Relaxed structures from a DFT study of the midpoint of the slip by 1/6[11-2] on (111) in a random fcc Cu0.833Al0.167 alloy

They can include metastable forms and reference structures, such as a clean host or a free molecule. Learned potentials proposed many of the starting structures, and made any amorphous part.

The alloy (Al12Cu60), relaxed in r2SCAN with the slip held at 50% of its length:
72
Lattice="7.6934 -4.4418 0 0 8.8835 0 -0.6411 0.3701 12.6069" pbc="T T T"
Al 4.352 -1.075 1.089
Cu 7.04 -1.133 1.199
Cu 0.664 1.122 1.236
Cu 3.174 1.14 1.209
Cu 1.967 3.316 1.164
Cu 4.522 3.299 1.174
Cu 0.634 5.533 1.19
Cu 3.215 5.541 1.159
Al 5.829 5.473 1.173
Cu 1.86 7.788 1.237
Cu 5.737 1.051 1.258
Cu 7.076 3.283 1.289
Al 0.773 4.032 3.224
Cu 4.493 -2.587 3.252
Cu 7.072 -2.589 3.316
Cu 0.646 -0.363 3.329
Cu 3.188 -0.352 3.286
Al 5.709 -0.388 3.306
Cu 1.953 1.836 3.313
Cu 7.067 1.815 3.326
Cu 4.488 1.887 3.28
Cu 3.261 4.084 3.267
Cu 5.793 4.085 3.3
Cu 1.936 6.308 3.275
Cu 3.202 -1.82 5.349
Cu 7.067 -4.033 5.393
Cu 5.782 -1.808 5.404
Cu 1.918 0.387 5.379
Cu 4.474 0.425 5.366
Al 7.128 0.402 5.447
Cu 0.665 2.603 5.408
Cu 3.194 2.627 5.375
Al 5.726 2.7 5.395
Cu 1.964 4.847 5.367
Cu 4.487 4.876 5.361
Cu 0.653 7.064 5.398
Cu 5.768 -3.312 7.447
Cu 3.156 1.128 7.441
Cu 3.198 5.553 7.449
Al 4.402 -1.095 7.46
Cu 0.651 1.068 7.483
Cu 5.774 1.093 7.464
Cu 1.949 3.344 7.479
Cu 7.06 3.323 7.487
Cu 4.475 3.351 7.476
Cu 0.652 5.549 7.522
Cu 1.893 7.762 7.47
Al 7.138 -1.185 7.587
Cu 4.477 -2.578 9.543
Al 4.391 1.789 9.513
Cu 3.192 4.078 9.548
Al 5.794 4.157 9.527
Cu 1.917 6.273 9.544
Cu 7.068 -2.603 9.635
Cu 3.156 -0.385 9.567
Cu 5.767 -0.388 9.562
Cu 1.877 1.853 9.574
Cu 6.999 1.869 9.612
Cu 0.644 4.081 9.613
Cu 0.646 8.504 9.582
Cu 5.77 -1.848 11.649
Cu 4.506 0.368 11.623
Cu 3.157 2.572 11.649
Cu 1.946 4.77 11.644
Cu 4.468 4.797 11.618
Cu 3.25 6.997 11.588
Cu 1.916 0.366 11.687
Cu 7.067 0.357 11.67
Cu 0.625 2.574 11.679
Cu 7.044 4.78 11.721
Al 0.753 6.996 11.669
Al 5.708 2.57 11.804

The alloy (Al12Cu60), relaxed in r2SCAN with the slip held at 50% of its length:
72
Lattice="7.6934 -4.4418 0 0 8.8835 0 0 -0.7403 12.6119" pbc="T T T"
Al 5.023 -1.421 1.022
Cu 7.664 -1.504 1.144
Cu 1.29 0.745 1.147
Cu 3.818 0.774 1.102
Cu 2.588 2.967 1.071
Cu 1.3 5.132 1.144
Al 6.443 5.081 1.148
Cu 3.859 5.185 1.123
Cu 0.037 7.336 1.145
Cu 2.539 -1.481 1.15
Cu 6.408 0.704 1.166
Cu 5.099 2.936 1.157
Al 1.408 2.925 3.202
Cu 3.851 -1.478 3.268
Al 6.361 -1.49 3.288
Cu 0.029 0.742 3.305
Cu 2.594 0.698 3.288
Cu 5.114 0.78 3.254
Cu 3.873 2.978 3.281
Cu 6.433 2.992 3.255
Cu 0.017 5.171 3.296
Cu 2.584 5.208 3.28
Cu 5.128 5.174 3.292
Cu 1.294 7.395 3.295
Cu 5.118 -0.685 5.347
Cu 6.431 -2.914 5.391
Cu 2.557 -0.735 5.355
Cu 1.311 1.494 5.386
Cu 3.828 1.508 5.362
Al 6.364 1.595 5.352
Al 0.083 3.744 5.43
Cu 2.604 3.739 5.366
Cu 5.128 3.761 5.364
Cu 1.29 5.957 5.377
Cu 3.845 5.95 5.355
Cu 0.011 8.183 5.367
Cu 3.791 0.009 7.415
Cu 6.412 -0.018 7.44
Cu 6.41 4.467 7.44
Cu 2.532 6.646 7.448
Al 5.05 -2.204 7.45
Cu 1.287 -0.04 7.456
Cu 2.59 2.235 7.47
Cu 5.118 2.235 7.453
Cu 1.294 4.441 7.508
Cu 3.844 4.44 7.455
Cu 0.002 6.653 7.459
Al 0.091 2.156 7.573
Cu 3.795 -1.5 9.543
Cu 2.52 0.743 9.549
Al 5.034 0.676 9.476
Cu 3.838 2.974 9.543
Al 6.427 3.046 9.505
Cu 2.555 5.165 9.537
Cu 1.289 7.389 9.542
Cu 6.409 -1.505 9.558
Cu 0.019 0.733 9.618
Cu 7.639 0.753 9.583
Cu 1.288 2.976 9.61
Cu 5.117 5.2 9.561
Cu 5.119 -0.75 11.595
Cu 2.557 -0.731 11.648
Cu 3.822 1.472 11.617
Cu 2.591 3.679 11.644
Cu 5.126 3.684 11.643
Cu 3.855 5.904 11.597
Cu 6.415 -2.985 11.666
Cu 1.281 1.476 11.663
Cu 0.006 3.681 11.672
Al 1.37 5.885 11.651
Cu 0.025 8.104 11.655
Al 6.351 1.439 11.759

The alloy (Al12Cu60), relaxed in r2SCAN with the slip held at 50% of its length:
72
Lattice="7.6934 -4.4418 0 0 8.8835 0 0.6411 0.3701 12.6088" pbc="T T T"
Al 5.037 -1.452 1.048
Cu 7.668 -1.494 1.138
Cu 1.292 0.744 1.14
Cu 3.83 0.757 1.096
Cu 2.583 2.942 1.066
Cu 5.103 2.938 1.136
Cu 7.72 2.914 1.13
Al 6.455 5.104 1.111
Cu 1.3 5.165 1.103
Cu 3.842 5.167 1.095
Cu 2.532 7.409 1.126
Cu 6.399 0.701 1.17
Al 1.416 3.653 3.119
Cu 3.823 -0.728 3.187
Cu 2.609 1.472 3.204
Cu 5.143 1.496 3.217
Cu 7.72 1.47 3.209
Cu 3.898 3.711 3.197
Cu 6.42 3.702 3.182
Cu 2.573 5.943 3.208
Cu 5.118 5.917 3.161
Cu 1.281 8.159 3.228
Cu 7.707 -2.95 3.257
Al 6.362 -0.751 3.309
Cu 4.495 -1.82 5.305
Cu 3.201 0.388 5.336
Al 7.023 2.703 5.345
Cu 3.239 4.842 5.342
Cu 5.77 4.865 5.315
Cu 7.076 -1.818 5.429
Cu 0.667 0.405 5.376
Cu 5.762 0.441 5.38
Cu 1.931 2.607 5.361
Cu 4.461 2.625 5.352
Al 0.692 4.85 5.361
Cu 1.944 7.067 5.358
Cu 7.047 -3.319 7.432
Cu 3.178 -1.122 7.426
Al 5.677 -1.101 7.445
Cu 1.933 1.08 7.449
Cu 4.427 1.127 7.412
Cu 7.061 1.092 7.435
Cu 5.76 3.344 7.433
Cu 4.486 5.549 7.416
Cu 0.655 7.762 7.443
Cu 3.227 3.347 7.451
Cu 1.932 5.548 7.466
Al 0.73 3.272 7.55
Cu 5.753 -2.578 9.547
Cu 1.935 -0.381 9.52
Cu 4.435 -0.39 9.537
Cu 7.046 -0.39 9.544
Al 5.675 1.781 9.467
Cu 3.163 1.86 9.543
Cu 4.479 4.081 9.514
Al 7.073 4.153 9.485
Cu 3.199 6.272 9.505
Cu 0.658 1.847 9.6
Cu 1.924 4.09 9.587
Cu 0.589 6.304 9.563
Cu 4.495 -1.869 11.591
Cu 7.057 -1.868 11.643
Cu 0.667 0.333 11.634
Cu 3.196 0.383 11.636
Cu 5.758 0.352 11.597
Cu 4.467 2.58 11.609
Cu 3.231 4.782 11.621
Cu 5.767 4.79 11.616
Al 2.011 7.005 11.614
Al 6.998 2.547 11.742
Cu 1.919 2.586 11.65
Cu 0.644 4.795 11.66

The alloy (Al12Cu60), relaxed in r2SCAN with the slip held at 50% of its length:
72
Lattice="7.6934 -4.4418 0 0 8.8835 0 -0.6411 0.3701 12.6141" pbc="T T T"
Al 5.033 -1.451 1.008
Cu 1.294 0.734 1.115
Cu 6.396 0.708 1.133
Cu 3.827 0.76 1.065
Cu -0.017 2.945 1.119
Cu 2.582 2.942 1.067
Cu 5.102 2.952 1.111
Al 6.454 5.104 1.097
Cu 1.299 5.157 1.099
Cu 3.851 5.175 1.084
Cu 0.019 7.347 1.126
Cu 2.535 7.406 1.11
Al 1.417 3.66 3.144
Cu 5.143 -2.947 3.165
Cu 3.83 -0.725 3.168
Al 6.359 -0.741 3.224
Cu 2.588 1.45 3.18
Cu 0.019 1.479 3.224
Cu 5.12 1.513 3.166
Cu 3.899 3.723 3.182
Cu 6.439 3.707 3.189
Cu 0.01 5.895 3.217
Cu 2.574 5.943 3.182
Cu 1.286 8.137 3.205
Cu 3.851 -2.193 5.24
Cu 3.819 2.248 5.249
Cu 6.432 -2.151 5.321
Cu -0.001 0.038 5.29
Cu 2.552 -0.003 5.267
Cu 5.103 0.062 5.252
Cu 1.316 2.218 5.301
Al 6.342 2.336 5.296
Cu 2.632 4.469 5.262
Cu 5.141 4.526 5.255
Cu 1.275 6.69 5.305
Al 0.107 4.474 5.372
Cu 5.762 -3.312 7.411
Al 4.393 -1.091 7.401
Cu 0.633 1.075 7.437
Cu 3.14 1.136 7.372
Cu 5.795 1.058 7.413
Cu 4.505 3.329 7.377
Cu 7.07 3.322 7.445
Cu 1.948 3.36 7.418
Cu 3.209 5.556 7.404
Cu 1.889 7.772 7.432
Cu 0.645 5.56 7.503
Al 7.127 -1.187 7.584
Al 4.394 1.785 9.424
Cu 4.469 -2.569 9.521
Cu 3.154 -0.383 9.512
Cu 5.764 -0.393 9.539
Cu 1.876 1.861 9.51
Cu 3.205 4.082 9.493
Al 5.782 4.156 9.463
Cu 1.922 6.274 9.511
Cu 0.647 8.497 9.521
Cu 7.067 -2.605 9.605
Cu 6.995 1.859 9.564
Cu 0.653 4.085 9.591
Cu 5.774 -1.868 11.631
Cu 1.916 0.379 11.612
Cu 4.477 0.358 11.571
Cu 0.64 2.581 11.645
Cu 3.181 2.582 11.583
Cu 1.953 4.781 11.621
Cu 4.485 4.799 11.595
Cu 7.076 4.768 11.627
Al 0.726 6.999 11.616
Cu 3.213 7.017 11.568
Cu 7.06 0.35 11.65
Al 5.709 2.553 11.717

The alloy (Al12Cu60), relaxed in r2SCAN with the slip held at 50% of its length:
72
Lattice="7.6934 -4.4418 0 0 8.8835 0 0 -0.7403 12.6088" pbc="T T T"
Al 5.035 -1.458 1.001
Al 6.459 -3.781 1.069
Cu 2.537 -1.481 1.088
Cu 7.677 -1.488 1.101
Cu 1.294 0.735 1.087
Cu 6.391 0.714 1.122
Cu 3.823 0.755 1.064
Cu 2.576 2.943 1.066
Cu 5.1 2.946 1.107
Cu 1.295 5.164 1.078
Cu 3.857 5.169 1.079
Cu 0.023 7.352 1.094
Al 1.408 3.674 3.135
Cu 5.147 -2.96 3.159
Cu 1.288 -0.742 3.168
Cu 3.836 -0.726 3.163
Al 6.355 -0.746 3.213
Cu 0.026 1.48 3.193
Cu 2.588 1.461 3.17
Cu 5.117 1.504 3.172
Cu 3.89 3.721 3.181
Cu 6.434 3.706 3.169
Cu 0.012 5.896 3.195
Cu 2.582 5.944 3.165
Cu 3.853 -2.188 5.236
Cu 2.557 0.019 5.23
Cu 6.438 -2.194 5.306
Cu 0.012 0.039 5.251
Cu 5.12 0.043 5.273
Cu 1.307 2.235 5.294
Cu 3.82 2.259 5.254
Al 6.354 2.325 5.267
Cu 2.603 4.487 5.271
Cu 5.13 4.508 5.261
Cu 1.297 6.701 5.252
Al 0.077 4.478 5.36
Cu 2.56 -1.486 7.319
Cu 1.303 0.684 7.334
Cu 3.801 0.775 7.304
Cu 5.085 2.98 7.343
Cu 0.021 7.406 7.31
Cu 6.412 -3.726 7.368
Al 5.062 -1.488 7.36
Cu 6.412 0.753 7.361
Cu 2.562 2.978 7.389
Cu 1.29 5.206 7.405
Cu 3.829 5.183 7.351
Al 0.085 2.871 7.503
Al 5.024 0.668 9.441
Al 6.439 3.075 9.418
Cu 3.781 -1.533 9.511
Cu 6.383 -1.503 9.531
Cu 2.531 0.745 9.503
Cu 7.632 0.741 9.539
Cu 0.033 0.791 9.514
Cu 3.852 2.959 9.509
Cu 2.56 5.134 9.502
Cu 5.105 5.201 9.503
Cu 1.281 7.394 9.455
Cu 1.307 2.976 9.605
Cu 6.42 -2.983 11.603
Cu 5.112 -0.756 11.567
Cu 7.692 -0.754 11.634
Cu 2.557 -0.739 11.59
Cu 1.281 1.468 11.626
Cu 3.821 1.466 11.589
Cu 2.593 3.664 11.626
Cu 5.133 3.687 11.575
Al 1.369 5.898 11.57
Cu 3.855 5.89 11.566
Cu 0.028 8.12 11.566
Al 6.351 1.455 11.695

The alloy (Al12Cu60), relaxed in r2SCAN with the slip held at 50% of its length:
72
Lattice="7.6934 -4.4418 0 0 8.8835 0 0.6411 0.3701 12.6058" pbc="T T T"
Al 5.027 -1.46 0.983
Cu 2.573 2.948 1.042
Cu 3.848 5.167 1.038
Cu 7.676 -1.492 1.091
Cu 1.301 0.735 1.082
Cu 6.393 0.713 1.114
Cu 3.83 0.759 1.052
Cu 5.103 2.949 1.09
Cu 7.714 2.903 1.085
Al 6.46 5.101 1.055
Cu 1.298 5.164 1.059
Cu 2.539 7.407 1.071
Al 1.406 3.672 3.111
Cu 2.584 5.944 3.14
Cu 5.14 5.925 3.131
Cu 7.719 -2.962 3.184
Cu 3.832 -0.726 3.151
Al 6.35 -0.746 3.192
Cu 2.592 1.461 3.161
Cu 5.121 1.509 3.156
Cu 7.713 1.451 3.178
Cu 3.889 3.721 3.158
Cu 6.437 3.704 3.154
Cu 1.288 8.141 3.159
Cu 2.554 0.018 5.233
Cu 3.829 2.251 5.248
Cu 2.604 4.484 5.245
Cu 5.133 4.503 5.232
Cu 7.711 4.477 5.241
Cu 1.295 6.697 5.246
Cu 3.849 6.692 5.221
Cu 6.429 -2.177 5.28
Al 7.767 0.038 5.326
Cu 5.112 0.052 5.252
Cu 1.306 2.237 5.278
Al 6.365 2.325 5.255
Al 5.046 -1.466 7.342
Cu 1.284 0.703 7.34
Cu 6.409 0.728 7.346
Cu 3.791 0.756 7.322
Cu 7.705 2.949 7.333
Cu 5.112 2.966 7.342
Cu 3.845 5.176 7.32
Cu 6.413 5.204 7.302
Cu 2.535 7.388 7.311
Cu 2.586 2.977 7.352
Cu 1.298 5.182 7.389
Al 7.783 -1.542 7.474
Al 6.429 3.791 9.349
Cu 3.778 -0.769 9.425
Cu 6.399 -0.758 9.445
Al 5.033 1.413 9.424
Cu 2.512 1.491 9.441
Cu 3.849 3.703 9.419
Cu 2.569 5.902 9.408
Cu 5.113 5.927 9.419
Cu 1.28 8.128 9.412
Cu 7.7 -2.957 9.501
Cu 7.657 1.491 9.47
Cu 1.302 3.729 9.504
Cu 4.508 -1.875 11.529
Cu 7.061 -1.868 11.603
Cu 0.678 0.324 11.584
Cu 3.229 0.383 11.569
Cu 5.786 0.355 11.559
Cu 1.901 2.567 11.607
Cu 4.448 2.593 11.577
Cu 0.637 4.803 11.622
Cu 3.195 4.776 11.563
Cu 5.762 4.787 11.554
Al 2.02 7.016 11.56
Al 6.985 2.552 11.667

The alloy (Al12Cu60), relaxed in r2SCAN with the slip held at 50% of its length:
72
Lattice="7.6902 -4.4399 0 0 8.8799 0 -0.6409 0.37 12.6021" pbc="T T T"
Al 3.126 5.546 1.078
Al 5.888 -3.355 1.158
Cu 1.899 -1.088 1.197
Cu 4.486 -1.144 1.186
Cu 7.067 -1.103 1.189
Cu 0.707 1.135 1.241
Cu 3.229 1.105 1.192
Cu 5.747 1.09 1.197
Cu 1.952 3.335 1.22
Cu 4.5 3.334 1.187
Cu 0.589 5.547 1.226
Cu 7.042 3.282 1.259
Cu 7.055 -2.561 3.304
Cu 0.608 -0.328 3.313
Cu 3.167 -0.338 3.282
Cu 5.731 -0.346 3.251
Cu 1.925 1.87 3.302
Cu 4.439 1.89 3.263
Cu 6.964 1.85 3.31
Cu 0.63 4.05 3.277
Cu 3.179 4.137 3.285
Cu 5.751 4.106 3.288
Al 1.777 6.333 3.341
Al 4.512 -2.531 3.369
Al 7.023 0.269 5.317
Cu 7.043 -4.046 5.401
Cu 5.751 -1.857 5.417
Cu 3.16 -1.825 5.384
Cu 1.902 0.367 5.388
Cu 4.453 0.388 5.358
Cu 0.65 2.555 5.386
Cu 3.159 2.597 5.364
Al 5.699 2.663 5.373
Cu 1.887 4.806 5.42
Cu 4.459 4.825 5.389
Cu 0.573 7.041 5.419
Cu 5.758 1.111 7.441
Cu 5.801 -3.321 7.477
Cu 1.919 -1.102 7.479
Cu 4.49 -1.087 7.46
Cu 7.071 -1.128 7.476
Cu 0.656 1.106 7.484
Cu 3.187 1.102 7.452
Cu 1.922 3.324 7.487
Cu 4.453 3.294 7.46
Cu 7.044 3.355 7.492
Al 0.6 5.578 7.546
Al 3.288 5.561 7.476
Cu 3.207 -0.368 9.546
Al 5.725 4.029 9.518
Cu 4.497 -2.585 9.569
Cu 7.079 -2.64 9.582
Al 5.779 -0.379 9.559
Cu 1.942 1.834 9.552
Cu 4.476 1.82 9.551
Cu 7.054 1.847 9.602
Cu 0.645 4.045 9.567
Cu 3.2 4.045 9.56
Cu 1.943 6.285 9.567
Cu 0.657 8.484 9.588
Cu 3.262 -1.838 11.617
Cu 5.828 -1.844 11.638
Cu 1.979 0.357 11.643
Cu 3.263 2.567 11.648
Cu 1.962 4.785 11.593
Cu 4.501 4.808 11.629
Cu 4.518 0.369 11.656
Cu 7.078 0.385 11.66
Al 0.726 2.632 11.674
Cu 5.788 2.582 11.679
Cu 0.709 6.978 11.682
Al -0.579 9.167 11.752

The alloy (Al12Cu60), relaxed in r2SCAN with the slip held at 50% of its length:
72
Lattice="7.6902 -4.4399 0 0 8.8799 0 0 -0.74 12.6115" pbc="T T T"
Al 3.799 5.185 1.036
Cu 2.554 -1.474 1.098
Cu 5.125 -1.476 1.085
Cu 1.307 0.727 1.147
Cu 3.847 0.719 1.113
Cu 6.39 0.721 1.104
Cu 5.13 2.949 1.139
Cu 0.024 2.997 1.128
Cu 1.279 5.167 1.129
Cu 0.001 7.343 1.121
Al 6.494 -3.677 1.177
Cu 2.594 2.941 1.151
Cu 3.806 -1.458 3.248
Cu 6.369 -1.46 3.221
Cu 5.085 0.782 3.234
Cu 7.615 0.777 3.237
Cu 0.008 0.78 3.322
Cu 2.563 0.759 3.273
Cu 1.275 2.942 3.255
Cu 3.822 2.998 3.311
Cu 6.397 3.023 3.264
Cu 1.251 7.453 3.268
Al 2.418 5.198 3.352
Al 5.129 5.218 3.428
Al 7.67 -0.826 5.271
Cu 5.091 -0.733 5.33
Al 6.337 1.553 5.331
Cu 6.398 -2.955 5.422
Cu 2.535 -0.746 5.356
Cu 1.297 1.452 5.377
Cu 3.801 1.468 5.361
Cu 2.535 3.69 5.419
Cu 5.105 3.707 5.406
Cu 7.682 3.727 5.383
Cu 1.204 5.938 5.391
Cu 3.795 5.949 5.392
Cu 3.824 -0.02 7.434
Cu 6.396 -0.006 7.406
Cu 5.089 2.178 7.446
Cu 2.555 6.667 7.45
Cu 5.133 -2.2 7.461
Cu 1.299 0.001 7.456
Cu 0.029 2.213 7.464
Cu 2.569 2.216 7.483
Cu 7.672 2.242 7.457
Al 1.242 4.475 7.519
Al 3.933 4.451 7.486
Cu 6.448 4.458 7.47
Cu 3.843 -1.485 9.533
Cu 2.581 0.729 9.539
Cu 5.106 0.707 9.529
Al 6.359 2.916 9.481
Cu 1.303 7.369 9.527
Al 6.421 -1.495 9.55
Cu 0.036 0.7 9.571
Cu 7.687 0.732 9.568
Cu 1.292 2.947 9.565
Cu 3.843 2.942 9.58
Cu 2.585 5.174 9.551
Cu 5.147 5.181 9.588
Cu 2.613 -0.742 11.622
Cu 5.146 -0.746 11.628
Cu 6.419 1.452 11.639
Cu 2.6 3.708 11.614
Cu 1.334 5.87 11.639
Cu 3.877 5.935 11.612
Al 0.104 8.027 11.642
Cu 6.47 -2.972 11.668
Al 1.366 1.539 11.672
Cu 3.897 1.471 11.655
Cu 0.013 3.713 11.65
Cu 5.196 3.693 11.653

The alloy (Al12Cu60), relaxed in r2SCAN with the slip held at 50% of its length:
72
Lattice="7.6902 -4.4399 0 0 8.8799 0 0.6409 0.37 12.6048" pbc="T T T"
Al 3.785 5.157 1.034
Cu 5.136 -1.501 1.135
Cu 7.697 -1.451 1.112
Cu 1.324 0.746 1.116
Cu 3.864 0.722 1.113
Cu 6.388 0.734 1.096
Cu 2.589 2.931 1.118
Cu 7.691 2.937 1.114
Cu 5.13 2.956 1.112
Cu 1.26 5.176 1.114
Al 6.495 5.187 1.143
Cu 2.565 7.409 1.121
Cu 7.725 -2.938 3.213
Cu 3.82 -0.71 3.224
Cu 6.396 -0.693 3.205
Cu 2.572 1.488 3.205
Cu 5.079 1.519 3.18
Cu 7.593 1.493 3.175
Cu 1.264 3.673 3.156
Cu 6.357 3.737 3.189
Cu 3.799 3.766 3.202
Cu 1.239 8.165 3.218
Al 2.413 5.956 3.261
Al 5.171 5.995 3.348
Cu 6.99 -1.887 5.347
Cu 5.721 0.394 5.342
Cu 1.909 2.572 5.33
Cu 4.431 2.588 5.326
Al 7.013 2.655 5.323
Al 0.582 4.7 5.268
Cu 4.446 -1.807 5.402
Cu 0.649 0.397 5.366
Cu 3.18 0.382 5.364
Cu 3.186 4.824 5.386
Cu 5.756 4.789 5.39
Cu 1.895 7.056 5.397
Cu 7.085 -3.316 7.438
Cu 5.777 -1.089 7.446
Cu 1.94 1.119 7.441
Cu 4.467 1.098 7.431
Cu 7.038 1.109 7.409
Cu 0.652 3.312 7.428
Cu 3.201 3.328 7.443
Cu 5.728 3.277 7.424
Cu 0.637 7.8 7.438
Cu 3.209 -1.097 7.461
Al 1.881 5.578 7.492
Al 4.575 5.554 7.462
Cu 1.95 -0.396 9.514
Cu 4.49 -0.375 9.539
Al 7.067 -0.385 9.535
Cu 0.666 1.81 9.539
Cu 3.219 1.84 9.516
Cu 5.749 1.813 9.527
Al 6.995 4.024 9.45
Cu 1.932 4.057 9.529
Cu 3.229 6.281 9.538
Cu 5.781 -2.586 9.562
Cu 4.479 4.046 9.551
Cu 0.646 6.288 9.553
Cu 7.104 -1.865 11.647
Cu 4.522 -1.841 11.619
Al 0.744 0.262 11.606
Cu 3.261 0.369 11.617
Cu 5.794 0.351 11.635
Cu 4.537 2.574 11.631
Cu 7.063 2.567 11.622
Al 1.997 2.655 11.629
Cu 0.657 4.826 11.632
Cu 3.237 4.816 11.591
Cu 5.827 4.805 11.619
Cu 1.982 6.989 11.634

The alloy (Al12Cu60), relaxed in r2SCAN with the slip held at 50% of its length:
72
Lattice="7.6902 -4.4399 0 0 8.8799 0 -0.6409 0.37 12.6091" pbc="T T T"
Al 3.778 5.16 1.01
Al 6.495 -3.698 1.124
Cu 2.562 -1.471 1.09
Cu 5.134 -1.507 1.092
Cu 1.322 0.742 1.087
Cu 3.861 0.724 1.088
Cu 6.391 0.734 1.09
Cu 2.591 2.936 1.105
Cu 0.017 2.988 1.105
Cu 5.134 2.96 1.101
Cu 1.256 5.179 1.11
Cu 0.002 7.376 1.104
Cu 1.241 -0.701 3.19
Cu 3.813 -0.711 3.177
Cu 6.38 -0.709 3.16
Cu 0.016 1.513 3.201
Cu 2.558 1.485 3.169
Cu 5.078 1.506 3.158
Cu 1.286 3.681 3.163
Cu 6.381 3.737 3.196
Cu 3.826 3.756 3.19
Cu -0.089 5.935 3.191
Al 5.148 -2.891 3.313
Al 2.412 5.972 3.256
Cu 3.794 2.199 5.242
Al 0.022 4.335 5.214
Cu 3.787 -2.169 5.29
Cu 6.415 -2.214 5.324
Cu -0.026 0.026 5.283
Cu 2.531 -0.004 5.26
Cu 5.109 0.009 5.273
Cu 1.306 2.181 5.276
Al 6.302 2.286 5.276
Cu 2.56 4.426 5.293
Cu 5.087 4.484 5.326
Cu 1.182 6.666 5.328
Cu 5.819 -3.31 7.439
Cu 1.95 -1.115 7.411
Cu 4.497 -1.098 7.428
Cu 7.063 -1.102 7.443
Cu 0.655 1.116 7.421
Cu 3.176 1.096 7.403
Cu 5.724 1.112 7.441
Cu 1.907 3.336 7.431
Cu 4.45 3.275 7.383
Cu 7.056 3.353 7.405
Al 3.313 5.538 7.425
Al 0.579 5.594 7.519
Al 5.715 4.016 9.42
Cu 4.506 -2.591 9.543
Cu 7.08 -2.628 9.534
Cu 3.205 -0.37 9.51
Al 5.776 -0.386 9.532
Cu 1.934 1.838 9.499
Cu 4.455 1.817 9.525
Cu 3.197 4.045 9.527
Cu 0.65 4.061 9.53
Cu 1.962 6.284 9.517
Cu 0.673 8.477 9.483
Cu 7.051 1.853 9.564
Cu 5.826 -1.865 11.636
Cu 3.244 -1.839 11.59
Cu 1.978 0.368 11.591
Cu 4.511 0.356 11.622
Cu 7.063 0.383 11.63
Cu 3.252 2.579 11.617
Cu 5.779 2.57 11.619
Al 0.716 2.652 11.62
Cu 1.954 4.817 11.576
Cu 4.545 4.806 11.6
Cu 0.704 6.986 11.621
Al -0.537 9.135 11.582

The alloy (Al12Cu60), relaxed in r2SCAN with the slip held at 50% of its length:
72
Lattice="7.6902 -4.4399 0 0 8.8799 0 0 -0.74 12.6034" pbc="T T T"
Al 3.779 5.156 1
Al 6.495 -3.695 1.107
Cu 2.561 -1.47 1.076
Cu 5.137 -1.505 1.073
Cu 1.323 0.743 1.07
Cu 3.863 0.721 1.071
Cu 6.39 0.74 1.074
Cu 2.585 2.934 1.093
Cu 7.689 2.935 1.085
Cu 0.02 2.988 1.089
Cu 5.133 2.958 1.088
Cu 1.258 5.178 1.1
Cu 6.379 -0.711 3.139
Cu 5.076 1.514 3.146
Cu 1.243 -0.702 3.171
Cu 3.811 -0.711 3.165
Cu 0.014 1.512 3.185
Cu 2.559 1.492 3.16
Cu 7.607 1.491 3.172
Cu 1.28 3.687 3.164
Cu 6.388 3.73 3.178
Cu 3.813 3.758 3.181
Al 2.42 5.966 3.242
Al 5.15 -2.893 3.288
Al 7.67 -0.094 5.208
Cu 2.539 0.004 5.243
Cu 5.102 0.014 5.241
Cu 3.796 2.222 5.24
Cu 7.676 -4.412 5.269
Cu 3.802 -2.192 5.279
Cu 6.401 -2.235 5.312
Cu 1.295 2.19 5.258
Al 6.333 2.281 5.264
Cu 2.531 4.439 5.321
Cu 5.095 4.454 5.289
Cu 1.21 6.674 5.302
Cu 2.564 -1.455 7.331
Cu 5.135 -1.452 7.334
Cu 1.295 0.736 7.341
Cu 3.836 0.722 7.324
Cu 0.026 2.935 7.345
Cu 5.077 2.926 7.329
Cu 7.684 3.006 7.342
Cu 6.424 -3.707 7.395
Cu 6.415 0.733 7.353
Cu 2.566 2.938 7.365
Al 3.917 5.197 7.393
Al 1.249 5.215 7.457
Al 6.365 2.901 9.409
Cu 3.85 -1.487 9.477
Al 6.416 -1.504 9.49
Cu 0.045 0.698 9.509
Cu 2.578 0.747 9.47
Cu 5.093 0.708 9.493
Cu 1.288 2.98 9.49
Cu 3.845 2.96 9.517
Cu 2.595 5.177 9.532
Cu 1.303 7.356 9.464
Cu 7.68 0.716 9.558
Cu 5.147 5.165 9.558
Cu 6.474 -2.976 11.605
Cu 5.152 -0.756 11.595
Cu 2.623 -0.74 11.56
Al 1.361 1.549 11.584
Cu 3.893 1.471 11.599
Cu 6.416 1.458 11.591
Cu 0.009 3.709 11.619
Cu 2.592 3.705 11.564
Cu 5.189 3.69 11.6
Cu 1.337 5.876 11.609
Cu 3.88 5.934 11.585
Al 0.108 8.029 11.561
